Relaxed surfaces of Bi2MgTiO6 (R3)

Miller indices refer to the conventional cell with roughly a = 5.6 Å, c = 13.9 Å. A slab's termination, or an adsorbate's site, needn't be the most stable one. Unless it was free, the lattice is the bulk crystal's, which may come from another functional.

A (01-12) slab (6 Bi, 3 Mg, 18 O and 3 Ti atoms), relaxed in r2SCAN with the first 10 atoms held:
30
Lattice="5.5895 0 0 0 5.6683 0 0 0 24.8975" pbc="T T F"
O 2.468 5.178 11.33
O 0.43 2.309 11.444
Bi 0 0.144 11.737
Bi 2.795 2.897 11.681
O 4.098 1.263 12.955
O 4.333 3.983 13.055
Ti 0 2.641 13.467
O 1.583 3.661 13.521
Mg 2.795 5.463 13.458
O 1.061 0.839 13.568
O 5.011 2.224 7.489
O 3.362 5.068 7.53
Bi 5.436 0.091 7.707
Bi 2.949 2.873 7.714
O 1.23 4.209 9.019
O 1.722 1.251 9.078
Mg 0.036 2.604 9.46
Ti 2.693 5.387 9.455
O 4.532 0.587 9.598
O 3.763 3.471 9.606
O 5.291 2.394 15.328
O 3.134 5.366 15.41
Bi 0.103 0.172 15.62
Bi 2.66 2.897 15.859
O 1.283 4.153 17.009
O 1.508 1.25 17.063
Ti 2.951 5.515 17.196
Mg 5.478 2.713 17.342
O 4.307 0.999 17.481
O 3.846 3.853 17.491

A (01-15) slab (10 Bi, 5 Mg, 30 O and 5 Ti atoms), relaxed in r2SCAN with the first 18 atoms held:
50
Lattice="5.5895 0 0 2.7947 9.3168 0 0 0 26.6355" pbc="T T F"
Bi 2.795 2.791 11.366
Mg 5.589 8.544 11.647
O 4.098 0.77 11.819
O 2.468 5.004 12.022
O 1.061 0.124 12.192
Bi 5.589 5.403 12.661
Ti 5.589 1.798 12.871
O 4.333 3.187 13.072
O 6.02 7.486 13.321
O 1.583 2.697 13.355
Bi 2.795 7.917 13.787
Mg 2.795 4.352 14.068
O 4.098 5.895 14.241
O 5.263 0.813 14.443
O 6.65 5.25 14.613
Bi 2.795 1.212 15.082
Ti 5.589 6.923 15.292
O 4.333 8.312 15.493
O 5.572 8.881 7.134
Bi 2.726 4.446 7.859
O 1.673 2.469 8.113
Ti 2.821 0.999 8.193
O 4.423 1.733 8.535
O 3.302 6.636 8.54
Bi 5.391 7.246 8.694
O 6.752 4.984 9.103
Mg 5.616 3.262 9.198
O 3.832 4.267 9.644
O 5.229 9.275 9.714
Bi 5.541 0.235 10.263
Ti 2.827 6.099 10.447
O 7.181 7.411 10.717
O 6.046 2.358 10.901
O 4.371 6.911 10.972
O 3.297 3.232 15.712
O 7.264 7.744 15.909
Bi 5.589 3.714 16.129
Mg 5.63 0.253 16.522
O 1.294 1.794 16.577
O 5.233 5.962 16.779
O 3.754 0.901 17.114
Bi 2.648 6.677 17.637
O 1.592 4.297 17.743
Ti 2.811 2.901 17.758
O 4.4 3.788 18.167
O 3.522 8.636 18.183
Mg 5.694 5.239 18.597
Bi 5.496 9.222 18.805
O 6.669 6.884 18.989
O 2.351 1.964 19.218

A (02-21) slab (10 Bi, 5 Mg, 30 O and 5 Ti atoms), relaxed in r2SCAN with the first 17 atoms held:
50
Lattice="5.5895 0 0 -2.7947 9.4587 0 0 0 26.4862" pbc="T T F"
Mg 2.795 7.373 11.305
O -1.256 5.862 11.562
O 2.468 1.077 11.879
Bi 0 1.824 11.982
O 1.583 5.765 12.12
Ti 0 4.817 12.5
O 4.098 3.351 12.616
O 3.225 7.981 13.19
Bi 0 8.615 13.157
O 1.061 3.224 13.35
Mg 2.795 2.231 13.69
O 4.333 0.719 13.947
O -0.327 5.394 14.263
Bi 2.795 6.14 14.367
O 1.583 0.623 14.504
Ti 2.795 9.134 14.885
O 1.303 7.668 15.001
O 3.082 7.13 7.283
O 1.238 4.506 7.833
Ti 2.702 5.454 8.014
Bi 2.866 9.041 8.14
O 0.757 8.82 8.57
O 4.031 4.401 8.703
Mg 0.113 3.22 8.953
O 1.632 1.724 9.228
Bi 0.053 6.979 9.593
O 2.256 6.188 9.686
O 4.39 1.709 9.861
Ti 2.86 0.718 9.995
O -1.69 8.511 9.967
Bi 2.848 4.201 10.761
O 0.47 3.692 10.887
O 0.921 8.283 11.086
Bi 0.34 3.469 15.448
O 2.705 2.769 15.713
O -1.674 7.595 15.89
Mg 0.075 6.483 16.026
O 1.584 5.065 16.23
O 5.12 0.376 16.589
Bi 2.909 0.812 16.709
O -1.111 4.797 17.002
Ti 2.886 3.895 17.445
O 1.017 3.085 17.886
Bi -2.014 7.655 18.035
O 3.763 2.31 18.121
O 0.036 6.973 18.05
Mg 0.013 1.48 18.172
O 1.408 0.133 18.516
Bi 0.295 4.934 18.844
O 2.433 5.084 18.816
